Relaxed structures: Fm-3m NaBr(100) on F-43m GaN(110)

5 cells of NaBr(100) on 6 of GaN(110), with [031] along [001]; the film is strained by +2.4% and −3.4% in the plane and +0.5% along its normal. The learned potential PET-MAD placed the film on the substrate, for up to three pairs of terminations. DFT then relaxed up to 6 Å on each side of the interface, with the rest of the substrate held and the rest of the film rigid, and the same atoms of each slab alone.

The strained slab of Fm-3m NaBr(100) alone (35 Br and 35 Na atoms), relaxed in r2SCAN+rVV10:
70
Lattice="0 8.993 0 -9.5386 0 0 0 0 32" pbc="T T F"
Br -8.29 0.468 7.067
Br -4.472 2.268 7.075
Br -0.655 4.066 7.062
Br -6.381 5.865 7.064
Br -2.567 7.663 7.062
Na -1.604 1.366 7.205
Na -7.333 3.169 7.202
Na -3.514 4.965 7.2
Na -9.238 6.764 7.201
Na -5.422 8.565 7.203
Na -8.295 0.473 10.058
Br -1.617 1.373 10.1
Na -4.475 2.274 10.052
Br -7.342 3.172 10.098
Na -0.66 4.072 10.058
Br -3.526 4.97 10.097
Na -6.383 5.869 10.055
Br -9.252 6.77 10.096
Na -2.572 7.666 10.054
Br -5.434 8.567 10.101
Br -8.3 0.479 13.04
Na -1.623 1.378 13.04
Br -4.485 2.277 13.04
Na -7.346 3.176 13.04
Br -0.669 4.076 13.04
Na -3.531 4.975 13.04
Br -6.393 5.874 13.04
Na -9.254 6.774 13.04
Br -2.577 7.673 13.04
Na -5.439 8.572 13.04
Na -8.3 0.479 15.998
Br -1.623 1.378 15.998
Na -4.485 2.277 15.998
Br -7.346 3.176 15.998
Na -0.669 4.076 15.998
Br -3.531 4.975 15.998
Na -6.393 5.874 15.998
Br -9.254 6.774 15.998
Na -2.577 7.673 15.998
Br -5.439 8.572 15.998
Br -8.3 0.479 18.957
Na -1.623 1.378 18.957
Br -4.485 2.277 18.957
Na -7.346 3.176 18.957
Br -0.669 4.076 18.957
Na -3.531 4.975 18.957
Br -6.393 5.874 18.957
Na -9.254 6.774 18.957
Br -2.577 7.673 18.957
Na -5.439 8.572 18.957
Na -8.287 0.481 21.935
Br -1.621 1.378 21.898
Na -4.471 2.28 21.935
Br -7.344 3.177 21.898
Na -0.656 4.078 21.935
Br -3.528 4.975 21.898
Na -6.379 5.877 21.935
Br -9.252 6.774 21.898
Na -2.564 7.675 21.935
Br -5.436 8.573 21.898
Na -1.614 1.376 24.802
Na -7.338 3.175 24.802
Na -3.522 4.973 24.802
Na -9.245 6.772 24.802
Na -5.43 8.57 24.802
Br -8.293 0.475 24.938
Br -4.478 2.274 24.938
Br -0.662 4.072 24.938
Br -6.385 5.871 24.938
Br -2.57 7.67 24.938
